Relaxed structures: NaCuCdS2

In NaCuCdS2, every Cu atom was replaced by Ag or Au. Each began in the structure of NaCuCdS2, and the atoms and the lattice relaxed within its symmetry.

NaCuCdS2 (P3m1), relaxed in r2SCAN (VASP):
{"group": "P3m1", "cell": {"a": 3.959, "c": 7.368}, "sites": [["Cd", "1c", "2/3", "1/3", 0.6073], ["Cu", "1b", "1/3", "2/3", 0.2818], ["Na", "1a", 0, 0, 0.0026], ["S", "1b", "1/3", "2/3", 0.765], ["S", "1c", "2/3", "1/3", 0.2619]]}

NaCuCdS2 (P3m1), relaxed in AM05 (Quantum ESPRESSO):
{"group": "P3m1", "cell": {"a": 3.923, "c": 7.425}, "sites": [["Cd", "1c", "2/3", "1/3", 0.6056], ["Cu", "1b", "1/3", "2/3", 0.2848], ["Na", "1a", 0, 0, 0.0013], ["S", "1b", "1/3", "2/3", 0.761], ["S", "1c", "2/3", "1/3", 0.2658]]}

NaAgCdS2 (P3m1), relaxed in AM05 (Quantum ESPRESSO):
{"group": "P3m1", "cell": {"a": 4.191, "c": 7.101}, "sites": [["Ag", "1b", "1/3", "2/3", 0.3135], ["Cd", "1c", "2/3", "1/3", 0.6076], ["Na", "1a", 0, 0, 0.0063], ["S", "1b", "1/3", "2/3", 0.7453], ["S", "1c", "2/3", "1/3", 0.2458]]}

NaAuCdS2 (P3m1), unstable to distortion according to a learned potential, relaxed in PBEsol (VASP):
{"group": "P3m1", "cell": {"a": 4.153, "c": 7.347}, "sites": [["Au", "1b", "1/3", "2/3", 0.268], ["Cd", "1c", "2/3", "1/3", 0.6214], ["Na", "1a", 0, 0, 0.9976], ["S", "1b", "1/3", "2/3", 0.7584], ["S", "1c", "2/3", "1/3", 0.273]]}

NaAuCdS2 (P3m1), unstable to distortion according to a learned potential, relaxed in AM05 (Quantum ESPRESSO):
{"group": "P3m1", "cell": {"a": 4.159, "c": 7.428}, "sites": [["Au", "1b", "1/3", "2/3", 0.2689], ["Cd", "1c", "2/3", "1/3", 0.6206], ["Na", "1a", 0, 0, 0.9979], ["S", "1b", "1/3", "2/3", 0.7557], ["S", "1c", "2/3", "1/3", 0.2754]]}
